Relaxed structures from a DFT study of the aqueous cleavage of the Y-O bond of Y(OH)2(H2O)-OSi(OH)3 (a cluster model of a silicate of Y) by acid hydrolysis with H3O⁺; 3 further explicit waters, hydrolysis

They can include metastable forms and fragments. Learned potentials proposed many of the starting structures.

The reactants' complex (16 H, 11 O, 1 Si and 1 Y atoms, charge +1, singlet), relaxed in B3LYP-D4 in a continuum of water:
29
pbc="F F F"
O -1.854 -2.872 1.976
Si -1.286 -1.401 1.488
O -0.505 -0.689 2.775
O -2.661 -0.549 1.121
O -0.311 -1.401 0.247
Y 0.908 -0.447 -1.29
O 0.333 1.722 -0.366
O 1.551 -2.061 -2.469
O 2.647 -0.317 0.329
O -1.007 0.102 -2.592
O 2.215 1.064 -2.645
O -2.393 1.448 -0.718
O 1.349 1.198 2.144
H -1.219 -3.511 2.33
H -0.939 -0.692 3.642
H -3.384 -0.521 1.766
H -0.645 1.827 -0.374
H 1.876 -2.714 -3.096
H 2.344 0.255 1.082
H 3.513 0.023 0.056
H -1.67 0.588 -2.036
H 0.612 1.733 0.579
H -1.485 -0.622 -3.025
H 2.975 0.754 -3.162
H 2.445 1.955 -2.337
H -2.626 0.781 -0.028
H -3.148 2.05 -0.795
H 0.689 0.564 2.518
H 1.677 1.733 2.881

The products' complex (16 H, 11 O, 1 Si and 1 Y atoms, charge +1, singlet), relaxed in B3LYP-D4 in a continuum of water:
29
pbc="F F F"
O -2.301 2.104 2.962
Si -1.378 1.288 1.866
O -2.177 -0.081 1.353
O -0.125 0.666 2.774
O -0.922 2.112 0.598
Y 1.364 -0.74 -0.965
O 1.564 -3.115 -1.049
O 3.257 -0.718 -1.862
O 1.382 1.5 -0.309
O 1.561 -0.971 1.385
O 0.151 0.102 -2.786
O -0.861 -1.541 -0.512
O -1.794 1.607 -1.841
H -2.962 2.724 2.62
H -2.573 -0.654 2.028
H 0.377 1.277 3.335
H 2.426 -3.558 -1.081
H 3.989 -1.134 -2.331
H 2.064 1.784 0.318
H 0.476 1.8 0.08
H 0.975 -0.396 1.941
H 0.97 -3.706 -0.559
H 1.49 -1.866 1.752
H -0.617 0.682 -2.485
H 0.645 0.617 -3.443
H -1.445 -1.662 -1.277
H -1.388 -1.03 0.155
H -2.627 1.115 -1.779
H -1.522 1.795 -0.89
